Relaxed structures from a DFT study of these cases:
- gaseous AlF2Cl
- the reaction Al* + F* + SiCl4(g) → AlCl* + SiFCl3(g) at a top Al atom (originally bonded to 3 O and 3 F) on fluorinated α-Al2O3(0001), with 15.3 F per nm²
- the reaction Al* + 3 F* + SiCl4(g) → Al vacancy + AlF2Cl(g) + SiFCl3(g) at a top Al atom (originally bonded to 3 O and 3 F) on fluorinated α-Al2O3(0001), with 15.3 F per nm²
- a top Al atom (originally bonded to 3 O and 3 F) carrying 1 Cl (the surface has 1 F fewer) on fluorinated α-Al2O3(0001), with 15.3 F per nm²
- the reaction Al* + 3 F* + HCl(g) → Al vacancy + AlF2Cl(g) + HF(g) at a top Al atom (originally bonded to 3 O and 3 F) on fluorinated α-Al2O3(0001), with 15.3 F per nm²
- the reaction Al* + F* + HCl(g) → AlCl* + HF(g) at a top Al atom (originally bonded to 3 O and 3 F) on fluorinated α-Al2O3(0001), with 15.3 F per nm²
- the reaction AlCl* + 2 F* → Al vacancy + AlF2Cl(g) at a top Al atom (originally bonded to 3 O and 3 F) on fluorinated α-Al2O3(0001), with 15.3 F per nm²
- the reaction Al* + 3 F* → Al vacancy + AlF3(g) at a top Al atom (originally bonded to 3 O and 3 F) on fluorinated α-Al2O3(0001), with 15.3 F per nm²

They can include metastable forms and reference structures, such as a clean host or a free molecule. Learned potentials proposed many of the starting structures, and made any amorphous part.

A slab (42 Al, 42 F and 42 O atoms), relaxed in r2SCAN+rVV10 with the first 28 atoms held:
126
Lattice="12.5758 0 0 -6.2879 10.891 0 0 0 25" pbc="T T F"
F 10.91 0.639 6
F 1.387 1.123 6.001
F 3.873 1.349 6.001
F 6.419 2.195 6.001
F 9.472 2.679 6
F -0.618 2.905 6
F 1.928 3.751 6
F 4.981 4.235 6
F 7.466 4.461 6
F -2.563 5.307 6
F 0.489 5.791 6
F 2.975 6.017 6
F 5.521 6.863 6
F -4.002 7.347 6
F -1.516 7.573 6
F 1.03 8.419 6.001
F 4.082 8.903 6
F 6.568 9.129 6
F -3.462 9.975 6
F -0.409 10.459 6
F 2.077 10.684 6
Al 5.391 1.038 6.824
Al 0.899 2.593 6.824
Al 8.984 4.149 6.824
Al 4.492 5.705 6.824
Al 0.001 7.261 6.824
Al -4.491 8.817 6.824
Al 3.594 10.373 6.824
Al 2.696 0.519 7.153
Al 10.78 2.075 7.152
Al 6.289 3.63 7.153
Al 1.797 5.186 7.153
Al -2.694 6.742 7.152
Al 5.39 8.298 7.153
Al 0.899 9.854 7.153
O 4.28 0.076 8.066
O 6.778 0.556 8.066
O 9.605 0.924 8.066
O -0.212 1.632 8.066
O 2.287 2.112 8.066
O 5.113 2.48 8.066
O 7.873 3.188 8.066
O 10.371 3.668 8.066
O 0.622 4.035 8.066
O 3.382 4.744 8.066
O 5.88 5.224 8.066
O 8.706 5.591 8.066
O -1.11 6.3 8.066
O 1.388 6.78 8.066
O 4.215 7.147 8.065
O 6.975 7.855 8.066
O -3.103 8.336 8.066
O -0.276 8.703 8.066
O 2.483 9.411 8.066
O 4.982 9.891 8.066
O -4.768 10.259 8.066
Al 0.001 0 8.881
Al 8.086 1.556 8.881
Al 3.594 3.111 8.881
Al -0.898 4.668 8.881
Al 7.187 6.224 8.881
Al 2.696 7.779 8.88
Al -1.795 9.335 8.881
Al 5.39 1.037 9.425
Al 0.899 2.594 9.425
Al 8.983 4.149 9.425
Al 4.492 5.704 9.426
Al 0.001 7.261 9.426
Al -4.491 8.817 9.426
Al 3.594 10.372 9.426
O 8.362 0.113 10.242
O 11.188 0.482 10.242
O 1.112 0.961 10.241
O 3.87 1.668 10.241
O 6.697 2.038 10.242
O 9.197 2.517 10.241
O -0.621 3.224 10.242
O 2.206 3.594 10.242
O 4.705 4.073 10.242
O 7.463 4.78 10.242
O -2.286 5.15 10.241
O 0.214 5.628 10.241
O 2.972 6.336 10.241
O 5.799 6.706 10.241
O 8.299 7.184 10.242
O -1.52 7.892 10.241
O 1.307 8.262 10.242
O 3.807 8.74 10.241
O 6.565 9.448 10.242
O -3.184 9.818 10.242
O -0.684 10.296 10.242
Al 2.695 0.519 11.162
Al 10.78 2.074 11.163
Al 6.289 3.63 11.163
Al 1.797 5.186 11.163
Al -2.694 6.742 11.162
Al 5.391 8.298 11.163
Al 0.899 9.853 11.163
Al 0.001 0 11.476
Al 8.085 1.556 11.476
Al 3.594 3.112 11.476
Al -0.898 4.667 11.476
Al 7.187 6.223 11.476
Al 2.696 7.779 11.476
Al -1.796 9.336 11.476
F 7.056 0.401 12.311
F 9.599 1.242 12.31
F -0.485 1.468 12.311
F 2.565 1.957 12.31
F 5.108 2.798 12.311
F 7.599 3.024 12.31
F -1.927 3.513 12.31
F 0.617 4.354 12.31
F 3.108 4.58 12.311
F 6.158 5.068 12.311
F 8.702 5.91 12.31
F -1.383 6.136 12.31
F 1.667 6.624 12.31
F 4.21 7.466 12.31
F 6.701 7.692 12.31
F -2.825 8.18 12.31
F -0.282 9.022 12.311
F 2.21 9.248 12.31
F 5.26 9.736 12.311
F -4.773 10.578 12.311
F -2.282 10.804 12.31

A slab (42 Al, 1 Cl, 41 F and 42 O atoms), relaxed in r2SCAN+rVV10 with the first 28 atoms held:
126
Lattice="12.5758 0 0 -6.2879 10.891 0 0 0 25" pbc="T T F"
F 10.91 0.639 6
F 1.387 1.123 6.001
F 3.873 1.349 6.001
F 6.419 2.195 6.001
F 9.472 2.679 6
F -0.618 2.905 6
F 1.928 3.751 6
F 4.981 4.235 6
F 7.466 4.461 6
F -2.563 5.307 6
F 0.489 5.791 6
F 2.975 6.017 6
F 5.521 6.863 6
F -4.002 7.347 6
F -1.516 7.573 6
F 1.03 8.419 6.001
F 4.082 8.903 6
F 6.568 9.129 6
F -3.462 9.975 6
F -0.409 10.459 6
F 2.077 10.684 6
Al 5.391 1.038 6.824
Al 0.899 2.593 6.824
Al 8.984 4.149 6.824
Al 4.492 5.705 6.824
Al 0.001 7.261 6.824
Al -4.491 8.817 6.824
Al 3.594 10.373 6.824
Al 0.899 9.854 7.149
Al 2.695 0.518 7.156
Al 10.781 2.074 7.155
Al 6.289 3.632 7.15
Al 1.796 5.185 7.152
Al -2.694 6.744 7.153
Al 5.39 8.298 7.152
O 4.279 0.076 8.065
O 6.779 0.559 8.061
O 9.605 0.925 8.062
O -0.205 1.627 8.079
O 2.283 2.105 8.075
O 5.114 2.481 8.062
O 7.872 3.192 8.064
O 10.372 3.668 8.064
O 0.623 4.032 8.065
O 3.381 4.741 8.063
O 5.881 5.225 8.063
O 8.706 5.596 8.066
O -1.11 6.298 8.064
O 1.387 6.778 8.062
O 4.213 7.145 8.061
O 6.974 7.861 8.069
O -3.104 8.34 8.069
O -0.276 8.701 8.059
O 2.481 9.412 8.06
O 4.981 9.89 8.068
O -4.769 10.262 8.08
Al 8.087 1.56 8.876
Al 3.594 3.11 8.878
Al -0.894 4.666 8.879
Al 7.184 6.229 8.88
Al 2.693 7.779 8.874
Al -1.789 9.335 8.876
Al 6.282 10.883 8.901
Al 5.395 1.038 9.42
Al 0.901 2.58 9.442
Al 8.982 4.157 9.422
Al 4.488 5.707 9.42
Al -0.001 7.258 9.42
Al -4.491 8.828 9.439
Al 3.589 10.37 9.421
O 8.361 0.116 10.234
O 11.182 0.49 10.233
O 3.879 1.681 10.232
O 6.697 2.042 10.237
O 9.189 2.522 10.233
O -0.624 3.225 10.24
O 2.208 3.594 10.241
O 4.711 4.081 10.237
O 7.466 4.789 10.24
O -2.287 5.155 10.239
O 0.211 5.626 10.237
O 2.963 6.33 10.232
O 5.797 6.707 10.232
O -1.52 7.894 10.234
O 1.304 8.26 10.232
O 3.794 8.727 10.219
O -0.671 10.289 10.218
O 1.119 0.946 10.311
O 8.297 7.196 10.251
O 6.558 9.451 10.264
O -3.182 9.827 10.264
Al 2.737 0.539 11.181
Al 10.76 2.087 11.153
Al 6.296 3.638 11.158
Al 1.792 5.185 11.158
Al -2.691 6.747 11.164
Al 5.365 8.288 11.154
Al 0.907 9.853 11.151
Al 8.075 1.557 11.471
Al 3.611 3.138 11.469
Al -0.901 4.668 11.474
Al 7.184 6.232 11.477
Al 2.682 7.772 11.466
Al -1.773 9.338 11.468
Al 6.229 10.887 11.515
F 7.052 0.398 12.301
F 9.584 1.248 12.304
F -0.539 1.495 12.309
F 2.602 1.988 12.315
F 5.119 2.811 12.306
F 7.602 3.029 12.305
F -1.951 3.529 12.299
F 0.615 4.348 12.305
F 3.111 4.599 12.304
F 6.16 5.072 12.308
F 8.699 5.927 12.315
F -1.379 6.136 12.309
F 1.648 6.624 12.301
F 4.189 7.434 12.294
F 6.657 7.681 12.316
F -2.784 8.181 12.32
F -0.261 9.011 12.297
F 2.215 9.247 12.297
F 5.109 9.73 12.254
F -2.154 10.86 12.264
Cl -4.76 10.392 12.935

A slab (41 Al, 39 F and 42 O atoms), relaxed in r2SCAN+rVV10 with the first 28 atoms held:
122
Lattice="12.5758 0 0 -6.2879 10.891 0 0 0 25" pbc="T T F"
F 10.91 0.639 6
F 1.387 1.123 6.001
F 3.873 1.349 6.001
F 6.419 2.195 6.001
F 9.472 2.679 6
F -0.618 2.905 6
F 1.928 3.751 6
F 4.981 4.235 6
F 7.466 4.461 6
F -2.563 5.307 6
F 0.489 5.791 6
F 2.975 6.017 6
F 5.521 6.863 6
F -4.002 7.347 6
F -1.516 7.573 6
F 1.03 8.419 6.001
F 4.082 8.903 6
F 6.568 9.129 6
F -3.462 9.975 6
F -0.409 10.459 6
F 2.077 10.684 6
Al 5.391 1.038 6.824
Al 0.899 2.593 6.824
Al 8.984 4.149 6.824
Al 4.492 5.705 6.824
Al 0.001 7.261 6.824
Al -4.491 8.817 6.824
Al 3.594 10.373 6.824
Al 6.289 3.631 7.142
Al 1.798 5.187 7.147
Al -2.694 6.742 7.147
Al 0.899 9.854 7.147
Al 2.672 0.51 7.163
Al 10.799 2.059 7.162
Al 5.395 8.323 7.162
O 9.578 0.934 8.047
O 2.309 2.13 8.048
O 6.979 7.828 8.048
O 4.279 0.076 8.072
O 6.769 0.553 8.069
O -0.199 1.634 8.088
O 5.122 2.483 8.062
O 7.866 3.194 8.062
O 10.372 3.667 8.071
O 0.632 4.048 8.062
O 3.384 4.754 8.069
O 5.878 5.215 8.062
O 8.714 5.585 8.069
O -1.109 6.297 8.075
O 1.39 6.781 8.075
O 4.216 7.148 8.071
O -3.097 8.321 8.062
O -0.278 8.704 8.075
O 2.468 9.414 8.062
O 4.974 9.901 8.088
O -4.772 10.247 8.088
Al 8.074 1.561 8.867
Al 3.604 3.119 8.867
Al -0.887 4.66 8.872
Al 7.188 6.211 8.867
Al 2.697 7.793 8.872
Al -1.808 9.329 8.872
Al 0.001 0 9.134
Al 5.404 1.038 9.409
Al 0.921 2.576 9.405
Al 8.976 4.161 9.409
Al 4.486 5.693 9.409
Al 0.001 7.261 9.435
Al -4.517 8.806 9.406
Al 3.598 10.4 9.405
O 8.339 0.117 10.238
O 11.13 0.503 10.227
O 1.16 1.001 10.227
O 3.898 1.684 10.223
O 6.695 2.04 10.244
O 9.169 2.533 10.223
O -0.599 3.212 10.226
O 2.22 3.612 10.238
O 4.708 4.074 10.244
O 7.463 4.777 10.244
O 5.799 6.674 10.223
O 8.307 7.164 10.238
O 3.807 8.765 10.226
O 6.576 9.387 10.227
O -3.205 9.805 10.226
O -2.28 5.111 10.271
O 0.223 5.631 10.261
O 3.003 6.36 10.272
O -1.522 7.883 10.261
O 1.301 8.269 10.261
O -0.72 10.311 10.272
Al 2.677 0.567 10.981
Al 10.748 2.034 10.981
Al 5.442 8.29 10.981
Al 6.289 3.631 11.158
Al 1.822 5.204 11.168
Al -2.691 6.712 11.167
Al 0.871 9.866 11.168
Al 8.095 1.551 11.473
Al 3.584 3.106 11.473
Al -0.869 4.621 11.478
Al 7.186 6.235 11.473
Al 2.721 7.828 11.478
Al -1.85 9.334 11.478
F 7.06 0.419 12.326
F 9.657 1.234 12.264
F 2.529 1.912 12.265
F 5.101 2.792 12.311
F 7.609 3.021 12.311
F -1.72 3.304 12.323
F 0.654 4.365 12.321
F 3.122 4.568 12.327
F 6.156 5.078 12.311
F 8.684 5.904 12.326
F -1.403 6.061 12.34
F 1.741 6.645 12.34
F 4.288 7.75 12.323
F 6.68 7.745 12.265
F -2.834 8.143 12.321
F -0.336 9.076 12.34
F 2.182 9.275 12.321
F -2.566 10.73 12.324

A molecule (1 Al, 1 Cl and 2 F atoms), relaxed in r2SCAN+rVV10:
4
pbc="F F F"
Al -0.033 -0.082 -0.047
F -0.819 0.026 -1.47
F 0.202 -1.554 0.611
Cl 0.65 1.61 0.906

A slab (41 Al, 39 F and 42 O atoms), relaxed in r2SCAN+rVV10 with the first 28 atoms held:
122
Lattice="12.5758 0 0 -6.2879 10.891 0 0 0 25" pbc="T T F"
F 10.91 0.639 6
F 1.387 1.123 6.001
F 3.873 1.349 6.001
F 6.419 2.195 6.001
F 9.472 2.679 6
F -0.618 2.905 6
F 1.928 3.751 6
F 4.981 4.235 6
F 7.466 4.461 6
F -2.563 5.307 6
F 0.489 5.791 6
F 2.975 6.017 6
F 5.521 6.863 6
F -4.002 7.347 6
F -1.516 7.573 6
F 1.03 8.419 6.001
F 4.082 8.903 6
F 6.568 9.129 6
F -3.462 9.975 6
F -0.409 10.459 6
F 2.077 10.684 6
Al 5.391 1.038 6.824
Al 0.899 2.593 6.824
Al 8.984 4.149 6.824
Al 4.492 5.705 6.824
Al 0.001 7.261 6.824
Al -4.491 8.817 6.824
Al 3.594 10.373 6.824
Al 6.289 3.631 7.142
Al 1.798 5.187 7.147
Al -2.694 6.742 7.147
Al 0.899 9.854 7.147
Al 2.672 0.51 7.163
Al 10.799 2.059 7.162
Al 5.395 8.323 7.162
O 9.578 0.934 8.047
O 2.309 2.13 8.048
O 6.979 7.828 8.048
O 4.279 0.076 8.072
O 6.769 0.553 8.069
O -0.199 1.634 8.088
O 5.122 2.483 8.062
O 7.866 3.194 8.062
O 10.372 3.667 8.071
O 0.632 4.048 8.062
O 3.384 4.754 8.069
O 5.878 5.215 8.062
O 8.714 5.585 8.069
O -1.109 6.297 8.075
O 1.39 6.781 8.075
O 4.215 7.149 8.071
O -3.097 8.321 8.062
O -0.278 8.704 8.075
O 2.468 9.414 8.062
O 4.974 9.901 8.088
O -4.772 10.247 8.088
Al 8.074 1.561 8.867
Al 3.604 3.119 8.867
Al -0.887 4.66 8.872
Al 7.188 6.211 8.867
Al 2.697 7.793 8.872
Al -1.808 9.329 8.872
Al 0.001 0 9.134
Al 5.404 1.038 9.409
Al 0.921 2.576 9.406
Al 8.976 4.161 9.409
Al 4.486 5.693 9.409
Al 0.001 7.261 9.435
Al -4.517 8.806 9.406
Al 3.598 10.4 9.405
O 8.339 0.117 10.238
O 11.13 0.504 10.227
O 1.16 1.001 10.227
O 3.898 1.684 10.223
O 6.695 2.04 10.244
O 9.169 2.533 10.223
O -0.6 3.212 10.226
O 2.22 3.612 10.238
O 4.708 4.074 10.244
O 7.463 4.777 10.244
O 5.799 6.674 10.223
O 8.307 7.164 10.238
O 3.807 8.765 10.226
O 6.576 9.387 10.227
O -3.205 9.805 10.226
O -2.28 5.111 10.271
O 0.223 5.631 10.261
O 3.003 6.36 10.272
O -1.522 7.884 10.261
O 1.301 8.269 10.261
O -0.72 10.311 10.272
Al 2.677 0.567 10.981
Al 10.747 2.034 10.981
Al 5.442 8.29 10.981
Al 6.289 3.631 11.158
Al 1.822 5.204 11.168
Al -2.691 6.712 11.167
Al 0.871 9.866 11.168
Al 8.095 1.551 11.473
Al 3.584 3.106 11.473
Al -0.869 4.621 11.478
Al 7.186 6.235 11.473
Al 2.721 7.828 11.478
Al -1.85 9.334 11.478
F 7.06 0.419 12.326
F 9.657 1.234 12.265
F 2.529 1.912 12.265
F 5.101 2.792 12.311
F 7.609 3.021 12.311
F -1.72 3.304 12.323
F 0.654 4.365 12.321
F 3.122 4.569 12.326
F 6.156 5.078 12.311
F 8.684 5.904 12.326
F -1.402 6.061 12.34
F 1.741 6.645 12.34
F 4.288 7.75 12.323
F 6.68 7.745 12.264
F -2.834 8.143 12.321
F -0.336 9.076 12.34
F 2.182 9.275 12.321
F -2.566 10.73 12.324

A molecule (2 Al, 2 Cl and 4 F atoms), relaxed in r2SCAN+rVV10:
8
pbc="F F F"
Al 1.258 0.121 0.531
F 2.562 -0.023 -0.433
F 0.063 -1.161 0.128
Cl 1.366 0.483 2.556
Al -1.185 -0.145 -0.674
F -1.175 -0.43 -2.277
F 0.014 1.135 -0.28
Cl -2.904 0.019 0.448

A molecule (3 Cl, 1 F and 1 Si atoms), relaxed in r2SCAN+rVV10:
5
pbc="F F F"
Si -0.009 -0.058 0.027
F -0.233 -1.464 0.693
Cl -0.103 1.346 1.469
Cl -1.459 0.231 -1.341
Cl 1.804 -0.055 -0.849
